Relaxed crystal structures

Y7ThB16 (P6/mmm), relaxed in r2SCAN:
{"group": "P6/mmm", "cell": {"a": 6.614, "c": 7.839}, "sites": [["Th", "1a", 0, 0, 0], ["Y", "1b", 0, 0, 0.5], ["Y", "3f", 0.5, 0, 0], ["Y", "3g", 0.5, 0, 0.5], ["B", "4h", "1/3", "2/3", 0.2529], ["B", "12o", 0.1692, 0.3384, 0.2537]]}

Y7ThB16 (P6/mmm), relaxed in LDA:
{"group": "P6/mmm", "cell": {"a": 6.493, "c": 7.72}, "sites": [["Th", "1a", 0, 0, 0], ["Y", "1b", 0, 0, 0.5], ["Y", "3f", 0.5, 0, 0], ["Y", "3g", 0.5, 0, 0.5], ["B", "4h", "1/3", "2/3", 0.2529], ["B", "12o", 0.1691, 0.3382, 0.2542]]}

CaY7B16 (P6/mmm), relaxed in r2SCAN:
{"group": "P6/mmm", "cell": {"a": 6.59, "c": 7.756}, "sites": [["Ca", "1a", 0, 0, 0], ["Y", "1b", 0, 0, 0.5], ["Y", "3f", 0.5, 0, 0], ["Y", "3g", 0.5, 0, 0.5], ["B", "4h", "1/3", "2/3", 0.2497], ["B", "12o", 0.1668, 0.3336, 0.2523]]}

Y7HfB16 (P6/mmm), relaxed in r2SCAN:
{"group": "P6/mmm", "cell": {"a": 6.56, "c": 7.619}, "sites": [["Hf", "1a", 0, 0, 0], ["Y", "1b", 0, 0, 0.5], ["Y", "3f", 0.5, 0, 0], ["Y", "3g", 0.5, 0, 0.5], ["B", "4h", "1/3", "2/3", 0.2473], ["B", "12o", 0.1636, 0.3272, 0.2443]]}

Y7AmB16 (P6/mmm), relaxed in r2SCAN:
{"group": "P6/mmm", "cell": {"a": 6.589, "c": 7.792}, "sites": [["Am", "1a", 0, 0, 0], ["Y", "1b", 0, 0, 0.5], ["Y", "3f", 0.5, 0, 0], ["Y", "3g", 0.5, 0, 0.5], ["B", "4h", "1/3", "2/3", 0.2516], ["B", "12o", 0.1671, 0.3342, 0.2518]]}

Y7PuB16 (P6/mmm), relaxed in r2SCAN:
{"group": "P6/mmm", "cell": {"a": 6.583, "c": 7.78}, "sites": [["Pu", "1a", 0, 0, 0], ["Y", "1b", 0, 0, 0.5], ["Y", "3f", 0.5, 0, 0], ["Y", "3g", 0.5, 0, 0.5], ["B", "4h", "1/3", "2/3", 0.2517], ["B", "12o", 0.167, 0.334, 0.2504]]}

Y7CmB16 (P6/mmm), relaxed in r2SCAN:
{"group": "P6/mmm", "cell": {"a": 6.598, "c": 7.772}, "sites": [["Cm", "1a", 0, 0, 0], ["Y", "1b", 0, 0, 0.5], ["Y", "3f", 0.5, 0, 0], ["Y", "3g", 0.5, 0, 0.5], ["B", "4h", "1/3", "2/3", 0.2512], ["B", "12o", 0.1673, 0.3346, 0.2513]]}
